Relaxed crystal structures

NaCaBr3 (R-3), relaxed in r2SCAN+rVV10:
{"group": "R-3", "cell": {"a": 7.294, "c": 19.854}, "sites": [["Na", "6c", 0, 0, 0.1488], ["Ca", "6c", 0, 0, 0.3432], ["Br", "18f", 0.0107, 0.3143, 0.2505]]}

CsCaCl3 (P63/mmc), relaxed in r2SCAN+rVV10:
{"group": "P6_3/mmc", "cell": {"a": 7.565, "c": 19.031}, "sites": [["Cs", "2b", 0, 0, 0.25], ["Cs", "4f", "1/3", "2/3", 0.0907], ["Ca", "2a", 0, 0, 0], ["Ca", "4f", "1/3", "2/3", 0.8404], ["Cl", "6h", 0.5043, 0.0086, 0.25], ["Cl", "12k", 0.8346, 0.6692, 0.082]]}

RbBeCl3 (P31), relaxed in r2SCAN+rVV10:
{"group": "P3_1", "cell": {"a": 7.074, "c": 8.535}, "sites": [["Rb", "3a", 0.565, 0.9234, 0.826], ["Be", "3a", 0.183, 0.1992, 0.9036], ["Cl", "3a", 0.0107, 0.8715, 0.8159], ["Cl", "3a", 0.4895, 0.335, 0.8462], ["Cl", "3a", 0.0554, 0.3755, 0.8324]]}

CsBeCl3 (P31), relaxed in r2SCAN+rVV10:
{"group": "P3_1", "cell": {"a": 7.284, "c": 8.715}, "sites": [["Cs", "3a", 0.5536, 0.9111, 0.826], ["Be", "3a", 0.1766, 0.1945, 0.9031], ["Cl", "3a", 0.0171, 0.8792, 0.812], ["Cl", "3a", 0.4787, 0.333, 0.8582], ["Cl", "3a", 0.0475, 0.3598, 0.8305]]}

LiSrCl3 (P63/m), relaxed in r2SCAN+rVV10:
{"group": "P6_3/m", "cell": {"a": 7.078, "c": 5.152}, "sites": [["Li", "2a", 0, 0, 0.25], ["Sr", "2c", "1/3", "2/3", 0.25], ["Cl", "6h", 0.3619, 0.2715, 0.25]]}

CsCaCl3 (P63/mmc), relaxed in r2SCAN+rVV10:
{"group": "P6_3/mmc", "cell": {"a": 7.569, "c": 25.236}, "sites": [["Cs", "2a", 0, 0, 0], ["Cs", "2d", "1/3", "2/3", 0.75], ["Cs", "4f", "1/3", "2/3", 0.129], ["Ca", "4e", 0, 0, 0.1819], ["Ca", "4f", "1/3", "2/3", 0.9392], ["Cl", "6g", 0.5, 0, 0], ["Cl", "6h", 0.1623, 0.3246, 0.25], ["Cl", "12k", 0.8319, 0.6638, 0.1233]]}
